Relaxed structures from a DFT study of SiH2 adsorbed on bare TiN(100)

They can include metastable forms and reference structures, such as a clean host or a free molecule. Learned potentials proposed many of the starting structures, and made any amorphous part.

A slab (H2N52SiTi52), relaxed in r2SCAN+rVV10 with the first 52 atoms held:
107
Lattice="10.77 0 0 0 10.77 0 0 0 23" pbc="T T F"
N 0 0 5
Ti 2.071 0.414 5
N 4.142 0.828 5
Ti 6.213 1.243 5
N 8.285 1.657 5
Ti 10.356 2.071 5
N 1.657 2.485 5
Ti 3.728 2.9 5
N 5.799 3.314 5
Ti 7.87 3.728 5
N 9.941 4.142 5
Ti 1.243 4.557 5
N 3.314 4.971 5
Ti 5.385 5.385 5
N 7.456 5.799 5
Ti 9.527 6.213 5
N 0.828 6.628 5
Ti 2.9 7.042 5
N 4.971 7.456 5
Ti 7.042 7.87 5
N 9.113 8.285 5
Ti 0.414 8.699 5
N 2.485 9.113 5
Ti 4.557 9.527 5
N 6.628 9.941 5
Ti 8.699 10.356 5
Ti 0 0 7.112
N 2.071 0.414 7.112
Ti 4.142 0.828 7.112
N 6.213 1.243 7.112
Ti 8.285 1.657 7.112
N 10.356 2.071 7.112
Ti 1.657 2.485 7.112
N 3.728 2.9 7.112
Ti 5.799 3.314 7.112
N 7.87 3.728 7.112
Ti 9.941 4.142 7.112
N 1.243 4.557 7.112
Ti 3.314 4.971 7.112
N 5.385 5.385 7.112
Ti 7.456 5.799 7.112
N 9.527 6.213 7.112
Ti 0.828 6.628 7.112
N 2.9 7.042 7.112
Ti 4.971 7.456 7.112
N 7.042 7.87 7.112
Ti 9.113 8.285 7.112
N 0.414 8.699 7.112
Ti 2.485 9.113 7.112
N 4.557 9.527 7.112
Ti 6.628 9.941 7.112
N 8.699 10.356 7.112
N 0.004 0.002 9.24
Ti 2.063 0.398 9.23
N 4.141 0.827 9.237
Ti 6.217 1.247 9.213
N 8.286 1.654 9.238
Ti 10.354 2.058 9.222
N 1.658 2.485 9.238
Ti 3.736 2.899 9.213
N 5.798 3.313 9.235
Ti 7.862 3.726 9.214
N 9.94 4.138 9.234
Ti 1.244 4.566 9.222
N 3.312 4.974 9.237
Ti 5.382 5.379 9.215
N 7.455 5.798 9.235
Ti 9.529 6.22 9.223
N 0.826 6.63 9.242
Ti 2.887 7.055 9.234
N 4.97 7.456 9.239
Ti 7.049 7.869 9.223
N 9.114 8.286 9.243
N 2.487 9.114 9.24
Ti 4.544 9.526 9.222
N 6.628 9.941 9.237
Ti 8.719 10.353 9.235
Ti 0.416 8.702 9.255
Ti 4.143 0.839 11.226
Ti 8.275 1.65 11.23
Ti 1.665 2.506 11.226
Ti 5.798 3.311 11.228
Ti 9.932 4.119 11.224
Ti 3.324 4.976 11.228
Ti 7.456 5.783 11.226
Ti 0.827 6.53 11.245
Ti 4.987 7.45 11.231
Ti 9.02 8.262 11.245
Ti 6.61 9.948 11.226
Ti 10.768 0.084 11.284
N 2.086 0.435 11.343
Ti 2.567 9.126 11.283
N 6.214 1.248 11.376
N 10.349 2.082 11.388
N 3.735 2.901 11.375
N 7.862 3.724 11.376
N 1.244 4.548 11.391
N 5.383 5.377 11.376
N 9.519 6.203 11.365
N 2.901 7.03 11.375
N 7.032 7.86 11.391
N 0.421 8.709 11.392
N 4.569 9.534 11.388
N 8.688 10.351 11.375
Si 0.502 8.828 13.196
H 2.068 9.089 13.273
H 0.152 10.376 13.274

A slab (H2N52SiTi52), relaxed in rev-vdW-DF2 with the first 52 atoms held:
107
Lattice="10.7851 0 0 0 10.7851 0 0 0 23.0322" pbc="T T F"
N 0 0 5.007
Ti 2.074 0.415 5.007
N 4.148 0.829 5.007
Ti 6.222 1.245 5.007
N 8.297 1.659 5.007
Ti 10.37 2.074 5.007
N 1.659 2.489 5.007
Ti 3.733 2.904 5.007
N 5.807 3.319 5.007
Ti 7.881 3.733 5.007
N 9.955 4.148 5.007
Ti 1.245 4.563 5.007
N 3.319 4.978 5.007
Ti 5.393 5.393 5.007
N 7.466 5.807 5.007
Ti 9.54 6.222 5.007
N 0.829 6.637 5.007
Ti 2.904 7.052 5.007
N 4.978 7.466 5.007
Ti 7.052 7.881 5.007
N 9.126 8.297 5.007
Ti 0.415 8.711 5.007
N 2.489 9.126 5.007
Ti 4.563 9.54 5.007
N 6.637 9.955 5.007
Ti 8.711 10.37 5.007
Ti 0 0 7.122
N 2.074 0.415 7.122
Ti 4.148 0.829 7.122
N 6.222 1.245 7.122
Ti 8.297 1.659 7.122
N 10.37 2.074 7.122
Ti 1.659 2.489 7.122
N 3.733 2.904 7.122
Ti 5.807 3.319 7.122
N 7.881 3.733 7.122
Ti 9.955 4.148 7.122
N 1.245 4.563 7.122
Ti 3.319 4.978 7.122
N 5.393 5.393 7.122
Ti 7.466 5.807 7.122
N 9.54 6.222 7.122
Ti 0.829 6.637 7.122
N 2.904 7.052 7.122
Ti 4.978 7.466 7.122
N 7.052 7.881 7.122
Ti 9.126 8.297 7.122
N 0.415 8.711 7.122
Ti 2.489 9.126 7.122
N 4.563 9.54 7.122
Ti 6.637 9.955 7.122
N 8.711 10.37 7.122
Ti 2.066 0.399 9.24
Ti 6.225 1.248 9.222
Ti 10.369 2.061 9.231
Ti 3.74 2.903 9.223
N 5.807 3.317 9.248
Ti 7.875 3.731 9.224
N 9.954 4.144 9.247
Ti 1.246 4.571 9.229
Ti 5.39 5.388 9.225
N 7.465 5.806 9.248
Ti 9.542 6.229 9.232
Ti 2.892 7.066 9.243
Ti 7.058 7.88 9.231
Ti 4.551 9.539 9.231
Ti 8.731 10.368 9.244
N 0.004 0.002 9.251
N 4.147 0.829 9.25
N 8.298 1.657 9.252
N 1.66 2.489 9.251
N 3.317 4.981 9.25
N 0.827 6.638 9.254
N 4.977 7.467 9.253
N 9.126 8.297 9.255
Ti 0.418 8.715 9.267
N 2.49 9.127 9.251
N 6.637 9.955 9.25
Ti 4.149 0.841 11.24
Ti 8.287 1.653 11.245
Ti 1.668 2.509 11.24
Ti 5.806 3.316 11.242
Ti 9.946 4.127 11.238
Ti 3.329 4.982 11.242
Ti 7.466 5.792 11.24
Ti 4.992 7.461 11.245
Ti 6.621 9.962 11.24
Ti -0.001 0.081 11.297
Ti 0.829 6.543 11.255
Ti 9.037 8.274 11.255
Ti 2.567 9.142 11.296
N 2.088 0.435 11.36
N 6.224 1.249 11.391
N 10.365 2.085 11.402
N 3.74 2.905 11.39
N 7.874 3.73 11.39
N 1.246 4.555 11.404
N 5.391 5.385 11.391
N 9.533 6.213 11.383
N 2.904 7.04 11.391
N 7.043 7.872 11.404
N 0.421 8.72 11.411
N 4.575 9.547 11.402
N 8.702 10.365 11.391
Si 0.505 8.843 13.232
H 2.084 9.104 13.287
H 0.148 10.403 13.288

A slab (H2N52SiTi52), relaxed in vdW-DF2 with the first 52 atoms held:
107
Lattice="11.0371 0 0 0 11.0371 0 0 0 23.5704" pbc="T T F"
N 0 0 5.124
Ti 2.122 0.424 5.124
N 4.245 0.849 5.124
Ti 6.367 1.274 5.124
N 8.491 1.698 5.124
Ti 10.613 2.122 5.124
N 1.698 2.547 5.124
Ti 3.821 2.972 5.124
N 5.943 3.396 5.124
Ti 8.065 3.821 5.124
N 10.188 4.245 5.124
Ti 1.274 4.67 5.124
N 3.396 5.094 5.124
Ti 5.519 5.519 5.124
N 7.641 5.943 5.124
Ti 9.763 6.367 5.124
N 0.849 6.792 5.124
Ti 2.972 7.217 5.124
N 5.094 7.641 5.124
Ti 7.217 8.065 5.124
N 9.339 8.491 5.124
Ti 0.424 8.915 5.124
N 2.547 9.339 5.124
Ti 4.67 9.763 5.124
N 6.792 10.188 5.124
Ti 8.915 10.613 5.124
Ti 0 0 7.288
N 2.122 0.424 7.288
Ti 4.245 0.849 7.288
N 6.367 1.274 7.288
Ti 8.491 1.698 7.288
N 10.613 2.122 7.288
Ti 1.698 2.547 7.288
N 3.821 2.972 7.288
Ti 5.943 3.396 7.288
N 8.065 3.821 7.288
Ti 10.188 4.245 7.288
N 1.274 4.67 7.288
Ti 3.396 5.094 7.288
N 5.519 5.519 7.288
Ti 7.641 5.943 7.288
N 9.763 6.367 7.288
Ti 0.849 6.792 7.288
N 2.972 7.217 7.288
Ti 5.094 7.641 7.288
N 7.217 8.065 7.288
Ti 9.339 8.491 7.288
N 0.424 8.915 7.288
Ti 2.547 9.339 7.288
N 4.67 9.763 7.288
Ti 6.792 10.188 7.288
N 8.915 10.613 7.288
Ti 6.371 1.279 9.436
Ti 10.612 2.106 9.447
Ti 3.829 2.971 9.436
Ti 8.057 3.817 9.438
Ti 1.275 4.68 9.445
Ti 5.517 5.512 9.438
Ti 7.223 8.065 9.447
Ti 4.652 9.762 9.446
N 0.004 0.001 9.482
Ti 2.109 0.401 9.466
N 4.243 0.848 9.475
N 8.492 1.694 9.477
N 1.7 2.548 9.477
N 5.943 3.395 9.473
N 10.187 4.24 9.473
N 3.395 5.098 9.476
N 7.64 5.941 9.473
Ti 9.766 6.377 9.452
N 0.846 6.794 9.48
Ti 2.956 7.237 9.466
N 5.094 7.641 9.479
N 9.34 8.491 9.48
Ti 0.429 8.921 9.503
N 2.547 9.339 9.481
N 6.791 10.188 9.476
Ti 8.943 10.61 9.467
Ti 4.243 0.869 11.507
Ti 8.472 1.689 11.513
Ti 1.714 2.579 11.507
Ti 5.942 3.393 11.511
Ti 10.173 4.212 11.505
Ti 3.416 5.103 11.51
Ti 7.643 5.918 11.508
Ti 0.844 6.676 11.522
Ti 5.121 7.63 11.513
Ti 9.227 8.47 11.522
Ti 6.765 10.201 11.507
Ti 0.004 0.105 11.582
N 2.14 0.451 11.611
N 6.368 1.279 11.645
N 3.829 2.974 11.644
N 8.058 3.817 11.646
N 5.518 5.51 11.645
N 9.755 6.358 11.639
N 2.974 7.202 11.645
Ti 2.648 9.35 11.581
N 8.9 10.608 11.645
N 10.607 2.132 11.661
N 1.275 4.662 11.661
N 7.208 8.056 11.662
N 0.425 8.916 11.718
N 4.68 9.77 11.661
Si 0.535 9.077 13.561
H 2.112 9.332 13.571
H 0.18 10.634 13.572

A slab (H2N52SiTi52), relaxed in RPBE with the first 52 atoms held:
107
Lattice="10.896 0 0 0 10.896 0 0 0 23.2691" pbc="T T F"
N 0 0 5.058
Ti 2.095 0.419 5.058
N 4.191 0.838 5.058
Ti 6.286 1.258 5.058
N 8.382 1.676 5.058
Ti 10.477 2.095 5.058
N 1.676 2.514 5.058
Ti 3.772 2.934 5.058
N 5.867 3.353 5.058
Ti 7.962 3.772 5.058
N 10.057 4.191 5.058
Ti 1.258 4.61 5.058
N 3.353 5.029 5.058
Ti 5.448 5.448 5.058
N 7.543 5.867 5.058
Ti 9.639 6.286 5.058
N 0.838 6.706 5.058
Ti 2.934 7.124 5.058
N 5.029 7.543 5.058
Ti 7.124 7.962 5.058
N 9.22 8.382 5.058
Ti 0.419 8.801 5.058
N 2.514 9.22 5.058
Ti 4.61 9.639 5.058
N 6.706 10.057 5.058
Ti 8.801 10.477 5.058
Ti 0 0 7.195
N 2.095 0.419 7.195
Ti 4.191 0.838 7.195
N 6.286 1.258 7.195
Ti 8.382 1.676 7.195
N 10.477 2.095 7.195
Ti 1.676 2.514 7.195
N 3.772 2.934 7.195
Ti 5.867 3.353 7.195
N 7.962 3.772 7.195
Ti 10.057 4.191 7.195
N 1.258 4.61 7.195
Ti 3.353 5.029 7.195
N 5.448 5.448 7.195
Ti 7.543 5.867 7.195
N 9.639 6.286 7.195
Ti 0.838 6.706 7.195
N 2.934 7.124 7.195
Ti 5.029 7.543 7.195
N 7.124 7.962 7.195
Ti 9.22 8.382 7.195
N 0.419 8.801 7.195
Ti 2.514 9.22 7.195
N 4.61 9.639 7.195
Ti 6.706 10.057 7.195
N 8.801 10.477 7.195
Ti 2.086 0.402 9.34
N 4.189 0.838 9.342
Ti 6.289 1.262 9.319
N 8.383 1.673 9.344
Ti 10.476 2.081 9.329
N 1.678 2.515 9.343
Ti 3.78 2.933 9.319
N 5.867 3.351 9.339
Ti 7.954 3.769 9.321
N 10.056 4.186 9.339
Ti 1.259 4.62 9.328
N 3.352 5.033 9.341
Ti 5.446 5.442 9.321
N 7.543 5.865 9.34
Ti 9.64 6.294 9.332
Ti 2.92 7.14 9.343
N 5.029 7.544 9.345
Ti 7.131 7.961 9.33
Ti 4.596 9.638 9.329
N 6.705 10.058 9.342
Ti 8.822 10.474 9.344
N 0.004 0.002 9.351
N 0.835 6.707 9.351
N 9.22 8.383 9.351
Ti 0.422 8.805 9.366
N 2.515 9.22 9.351
Ti 4.191 0.853 11.345
Ti 1.687 2.54 11.346
Ti 5.866 3.35 11.348
Ti 10.046 4.164 11.344
Ti 3.367 5.035 11.347
Ti 7.544 5.848 11.346
Ti 6.683 10.067 11.346
Ti 0.002 0.091 11.414
Ti 8.369 1.668 11.351
Ti 0.838 6.6 11.366
Ti 5.048 7.536 11.351
Ti 9.118 8.361 11.366
Ti 2.601 9.234 11.412
N 2.112 0.444 11.479
N 6.287 1.263 11.515
N 10.471 2.106 11.528
N 3.78 2.936 11.514
N 7.955 3.768 11.515
N 1.259 4.602 11.529
N 5.447 5.44 11.515
N 9.63 6.275 11.506
N 2.936 7.11 11.512
N 7.115 7.953 11.53
N 0.424 8.808 11.546
N 4.621 9.646 11.528
N 8.787 10.472 11.512
Si 0.521 8.95 13.378
H 2.102 9.21 13.434
H 0.166 10.512 13.435
